MgTiPd4 (Cmmm)

MgTiPd4 was built from MgTiAu4 (C2/m; itself a constructed crystal) by replacing Au by Pd.

How was it computed?
r2SCAN: meta-GGA DFT (our DFT code), gave the structure
HSE06: hybrid DFT (our DFT code), relaxed for itself
PBEsol: plane-wave DFT (our DFT code), relaxed for itself
SevenNet-0: machine-learned potential, relaxed for itself

Computing times, on virtual CPUs of a shared AMD EPYC server
Method | k-points | One run
r2SCAN (our DFT code) | 9×9×8 | 72 s on 1 CPU
r2SCAN (VASP) | 9×9×8 | not given
PBEsol (our DFT code) | 9×9×8 | 35 s on 1 CPU
MS-PBEl (VASP) | 9×9×8 | not given
r2SCAN+SOC (our DFT code) | 9×9×8 | 67 s on 2 CPUs
HSE06 (our DFT code) | 7×7×7 | 43 s on 4 CPUs
HSE12 (our DFT code) | 7×7×7 | 44 s on 4 CPUs
SevenNet-0 | n/a | under 1 s on 1 CPU
One run is the wall time to compute the 6-atom cell from scratch, at fixed geometry with those k-points, plus any analysis of its bands, orbitals and charges, which differs between methods.

A machine-learned potential finds that this structure, once disturbed, distorts and gains at least 19 meV per atom. HSE06 tends to make a metal's bands too wide and its moments too large, so a GGA is often nearer to measurement. The density of states is a broadened average over interpolated bands, and can be 20% or more from the value at the Fermi level itself.

What does the calculation predict?
Property | Method and value
Formation energy (eV/atom) | r2SCAN gives −0.552, HSE06 gives −0.678, PBEsol gives −0.526, SevenNet-0 gives −0.631
Volume per atom (Å³) | r2SCAN gives 15.28, HSE06 gives 15.32, PBEsol gives 14.98, SevenNet-0 gives 15.71
Bulk modulus (GPa) | SevenNet-0 gives 139
Density of states at E_F (states/eV per atom) | r2SCAN gives 0.56, HSE06 gives 0.44, PBEsol gives 0.58
Highest phonon at Γ (cm⁻¹) | HSE06 gives 320, PBEsol gives 332, SevenNet-0 gives 249

It has no band gap in r2SCAN, and the states at the Fermi level are mainly Ti d and Pd d. It has none in HSE06 or HSE12 either. The force field EAM has no result, as it relaxes the parent to another structure.

What is known of its stability?
At 0 K, PBEsol finds almost no stiffness against one strain, though the hybrid HSE12 in our DFT code finds no imaginary vibration at the zone centre.

Where are the atoms?
The crystal is orthorhombic (Cmmm). Its primitive cell in POSCAR format:
MgTiPd4
1.0
2.205 -4.6989 0.0143
2.205 4.6989 0.0143
-0.0286 0 4.4241
Mg Ti Pd
1 1 4
Direct
0 0 0
0.5 0.5 0.5
0.655 0.345 0
0.345 0.655 0
0.8438 0.1562 0.5
0.1562 0.8438 0.5